Relaxed structures: In0.25Ga0.75As0.75Sb0.25/In0.25Al0.625Ga0.125As0.375Sb0.625 on InP(001)

Each layer is strained to the substrate's lattice, and an alloy is one quasirandom cell.

A superlattice of the two layers (Al14As26Ga24In10Sb22), relaxed in r2SCAN:
96
Lattice="8.3226 0 0 0 8.3226 0 0 0 36.2825" pbc="T T T"
Ga 4.276 0.006 0.589
Ga 4.184 4.154 0.685
Ga 8.196 0.072 0.759
Ga 8.304 4.098 0.786
Sb 2.146 0.004 2.107
As 2.116 4.15 2.107
As 6.207 4.157 2.116
As 6.161 0.001 2.163
Ga 6.128 2.113 3.5
Ga 6.149 6.203 3.527
Ga 2.203 2.173 3.571
Ga 2.177 6.142 3.591
Sb 8.302 2.049 4.957
As 4.189 2.197 5.001
As 4.185 6.101 5.037
Sb 8.299 6.285 5.046
In 4.233 0.01 6.454
Ga 8.217 0.051 6.605
Ga 4.186 4.113 6.563
In 0.008 4.122 6.747
Sb 2.013 0.075 8.102
As 6.285 0.096 8.099
As 2.229 4.061 8.125
As 6.116 4.065 8.106
Ga 6.226 2.099 9.572
In 6.232 6.229 9.572
Ga 2.109 2.151 9.671
In 2.1 6.151 9.691
As 4.198 2.088 11.026
As 8.297 2.13 11.02
As 4.206 6.228 11.201
As 8.289 6.2 11.193
Ga 4.243 0.038 12.426
Ga 8.239 0.037 12.433
Ga 4.191 4.119 12.491
Ga 8.298 4.127 12.543
Sb 2.099 0.019 13.909
As 6.22 0.02 13.875
As 2.115 4.136 13.884
As 6.214 4.135 13.904
Ga 6.178 2.081 15.276
Ga 2.178 6.133 15.347
Ga 6.157 6.233 15.251
Ga 2.161 2.184 15.377
As 4.201 2.103 16.752
Sb 8.296 2.099 16.834
As 4.2 6.211 16.771
Sb 8.294 6.218 16.796
Al 4.187 0.018 18.105
Ga 4.223 4.133 18.192
Al 8.268 4.17 18.427
Al 8.292 8.309 18.385
Sb 2.168 0.013 19.775
Sb 2.155 4.137 19.811
Sb 6.142 0.016 19.891
Sb 6.165 4.138 19.975
Al 6.095 6.266 21.496
Ga 6.183 2.049 21.566
In 2.123 2.057 21.641
In 2.248 6.252 21.568
As 8.182 1.983 23.019
Sb 8.211 6.334 23.019
As 4.295 2.076 23.155
As 4.325 6.247 23.168
Al 4.301 0.005 24.527
Al 4.31 4.159 24.52
Al 8.155 0.109 24.596
In 8.187 4.066 24.6
Sb 2.089 8.296 25.974
As 6.197 0.043 26.108
Sb 2.195 4.203 26.072
As 6.106 4.134 26.188
Al 6.202 6.262 27.468
Al 6.125 2.075 27.573
Al 2.095 6.279 27.649
In 2.196 2.053 27.789
Sb 8.251 6.257 29.137
Sb 8.17 2.076 29.234
Sb 4.217 6.268 29.205
As 4.34 2.068 29.259
Al 4.258 0.121 30.732
Ga 4.247 4.066 30.691
Al 8.258 4.19 30.77
Al 8.226 8.303 30.807
Sb 2.103 0.057 32.212
Sb 2.117 4.112 32.204
Sb 6.22 4.147 32.426
Sb 6.211 0.028 32.506
In 2.211 6.247 33.942
Al 6.121 6.214 34.026
In 2.055 2.081 34.095
Ga 6.254 2.122 34.104
As 4.257 2.105 35.548
Sb 8.261 6.233 35.542
As 8.217 2.097 35.622
As 4.249 6.218 35.567
